Relaxed surfaces of BaEuO2 (R-3m)

Miller indices refer to the conventional cell with roughly a = 3.8 Å, c = 18.4 Å. A slab's termination, or an adsorbate's site, needn't be the most stable one. Unless it was free, the lattice is the bulk crystal's, which may come from another functional.

A (10-14) slab (8 Ba, 8 Eu and 16 O atoms), relaxed in r2SCAN:
32
Lattice="3.6984 0 0 0 15.0244 0 0 0 23.9244" pbc="T T F"
Ba 0 7.465 7.799
Ba 0 14.977 7.799
O 1.849 1.979 8.123
Eu 0 3.753 8.105
O 1.849 9.491 8.123
Eu 0 11.265 8.105
O 1.849 5.513 8.244
O 1.849 13.025 8.244
O 0 3.86 10.477
O 0 11.372 10.477
Eu 1.849 5.608 10.608
O 0 7.298 10.625
Eu 1.849 13.12 10.608
O 0 14.81 10.625
Ba 1.849 1.778 10.667
Ba 1.849 9.29 10.667
Ba 0 3.684 13.257
O 1.849 5.676 13.3
Eu 0 7.367 13.317
Ba 0 11.196 13.257
O 1.849 13.188 13.3
Eu 0 14.879 13.317
O 1.849 1.602 13.448
O 1.849 9.114 13.448
O 0 7.461 15.68
O 0 14.974 15.68
Eu 1.849 1.709 15.82
O 0 3.484 15.801
Eu 1.849 9.221 15.82
O 0 10.996 15.801
Ba 1.849 5.51 16.125
Ba 1.849 13.022 16.125

A (10-11) slab (16 Ba, 16 Eu and 32 O atoms), relaxed in r2SCAN:
64
Lattice="7.3967 0 0 0 12.5436 0 0 0 28.4245" pbc="T T F"
Eu 0.108 3.937 8.137
Eu 5.437 10.209 8.137
Ba 1.696 0.316 9.025
Ba 5.35 1.069 9.042
O 1.702 5.263 8.999
Ba 3.85 6.588 9.025
Ba 0.195 7.341 9.041
O 3.843 11.535 8.999
O 5.936 5.276 9.059
O 7.006 11.548 9.059
O 0.042 2.582 10.078
O 5.504 8.854 10.078
O 3.804 2.505 10.496
O 1.742 8.776 10.496
Eu 1.967 4.001 11.037
Eu 3.578 10.273 11.037
Eu 5.614 4.083 11.112
Eu 7.328 10.354 11.112
O 3.757 5.563 11.717
O 1.788 11.834 11.718
O 0.04 5.487 12.085
O 5.505 11.759 12.085
Ba 7.373 1.129 12.497
Ba 5.569 7.401 12.497
Ba 3.671 1.075 12.583
Ba 1.874 7.347 12.583
O 1.824 2.953 13.44
O 5.614 3.005 13.392
O 3.722 9.224 13.44
O 7.329 9.277 13.392
Eu 0.046 4.497 14.21
Eu 3.744 4.501 14.214
Eu 1.802 10.773 14.214
Eu 5.5 10.769 14.21
O 1.916 5.993 15.033
O 5.522 6.045 14.985
O 0.023 12.317 14.985
O 3.63 12.265 15.033
Ba 5.573 1.651 15.842
Ba 7.37 7.923 15.842
Ba 1.871 1.597 15.928
Ba 3.675 7.869 15.928
O 3.739 3.511 16.339
O 1.807 9.783 16.339
O 0.059 3.435 16.707
O 5.487 9.707 16.707
Eu 1.916 4.915 17.312
Eu 3.63 11.187 17.312
Eu 5.666 4.997 17.387
Eu 7.277 11.269 17.387
O 5.44 0.221 17.928
O 0.105 6.493 17.928
O 1.806 0.144 18.347
O 3.74 6.416 18.347
Ba 3.894 1.657 19.383
Ba 0.152 2.41 19.399
O 2.238 3.722 19.365
O 5.401 3.735 19.426
Ba 1.652 7.929 19.383
Ba 5.394 8.682 19.4
O 0.145 10.007 19.425
O 3.308 9.994 19.365
Eu 3.807 5.061 20.287
Eu 1.739 11.333 20.287

A (10-17) slab (24 Ba, 24 Eu and 48 O atoms), relaxed in r2SCAN:
96
Lattice="7.3967 0 0 0 19.3956 0 0 0 28.0469" pbc="T T F"
Ba 5.541 3.802 7.375
Ba 3.706 13.5 7.374
O 3.884 2.598 8.704
O 7.202 2.603 8.705
O 2.044 12.302 8.705
O 5.363 12.297 8.704
Eu 1.847 1.259 9.001
Eu 0.004 10.957 9.001
Eu 5.54 0.945 9.227
Eu 3.707 10.643 9.227
O 1.808 9.064 9.545
O 0.041 18.762 9.546
Ba 7.388 7.185 9.599
O 5.588 9.079 9.595
Ba 1.858 16.883 9.599
O 3.657 18.778 9.595
Ba 3.691 7.08 9.688
Ba 5.556 16.778 9.688
O 5.535 5.319 10.599
O 3.711 15.016 10.6
O 1.859 5.374 10.668
O 7.386 15.072 10.668
Eu 3.697 3.646 10.886
Eu 0.005 3.678 10.865
Eu 5.549 13.344 10.886
Eu 1.845 13.376 10.866
O 1.84 1.969 11.28
O 0.009 11.667 11.28
O 5.549 1.877 11.398
O 3.698 11.574 11.398
Ba 1.815 9.615 12.05
Ba 5.581 9.617 12.076
Ba 0.035 19.313 12.05
Ba 3.665 19.314 12.076
O 3.706 7.733 12.56
O 7.388 7.703 12.587
O 1.858 17.401 12.587
O 5.54 17.43 12.56
Eu 1.844 6.09 12.912
Eu 5.551 6.079 12.909
Eu 0.006 15.788 12.912
Eu 3.695 15.777 12.909
O 0.004 4.381 13.321
O 3.695 4.365 13.309
O 1.845 14.079 13.321
O 5.551 14.063 13.309
Ba 1.844 2.468 14.023
Ba 5.554 2.468 14.023
Ba 0.005 12.166 14.023
Ba 3.692 12.166 14.023
O 0.004 0.555 14.726
O 3.695 0.572 14.738
O 1.845 10.253 14.726
O 5.551 10.269 14.738
Eu 0.006 8.544 15.135
Eu 3.694 8.555 15.138
Eu 1.844 18.242 15.135
Eu 5.551 18.253 15.138
O 1.858 6.931 15.46
O 5.54 6.902 15.487
O 3.706 16.599 15.487
O 7.388 16.629 15.46
Ba 0.034 5.02 15.997
Ba 3.665 5.018 15.971
Ba 1.814 14.717 15.997
Ba 5.581 14.715 15.971
O 5.548 3.06 16.649
O 3.697 12.758 16.649
O 1.84 2.967 16.767
O 0.009 12.665 16.767
Eu 0.005 1.258 17.181
Eu 3.697 1.291 17.161
Eu 1.844 10.956 17.181
Eu 5.549 10.988 17.161
O 3.711 9.316 17.448
O 7.386 9.26 17.379
O 1.86 18.958 17.379
O 5.535 19.013 17.447
Ba 1.857 7.45 18.448
Ba 5.555 7.554 18.359
Ba 7.388 17.147 18.448
Ba 3.69 17.252 18.359
O 0.041 5.57 18.502
O 3.657 5.555 18.452
O 1.809 15.268 18.501
O 5.589 15.252 18.452
Eu 5.539 3.991 18.82
Eu 3.706 13.689 18.82
Eu 1.846 3.677 19.046
Eu 0.002 13.376 19.046
O 3.883 2.338 19.343
O 7.201 2.333 19.342
O 2.044 12.031 19.342
O 5.362 12.036 19.343
Ba 5.54 1.134 20.672
Ba 3.705 10.832 20.672

A (0001) slab (4 Ba, 4 Eu and 8 O atoms), relaxed in r2SCAN:
16
Lattice="3.6984 0 0 0 6.4058 0 0 0 28.1606" pbc="T T F"
Ba 0 2.39 8.136
O 1.849 1.342 9.546
O 0 4.088 9.887
Eu 0 6.31 10.806
Eu 1.849 3.196 11.113
O 1.849 5.396 12.293
O 0 2.12 12.425
Ba 1.849 1.068 14.081
Ba 0 4.271 14.08
O 0 0.015 15.736
O 1.849 3.145 15.868
Eu 1.849 5.345 17.048
Eu 0 2.231 17.355
O 0 4.454 18.274
O 1.849 0.793 18.614
Ba 0 6.151 20.025
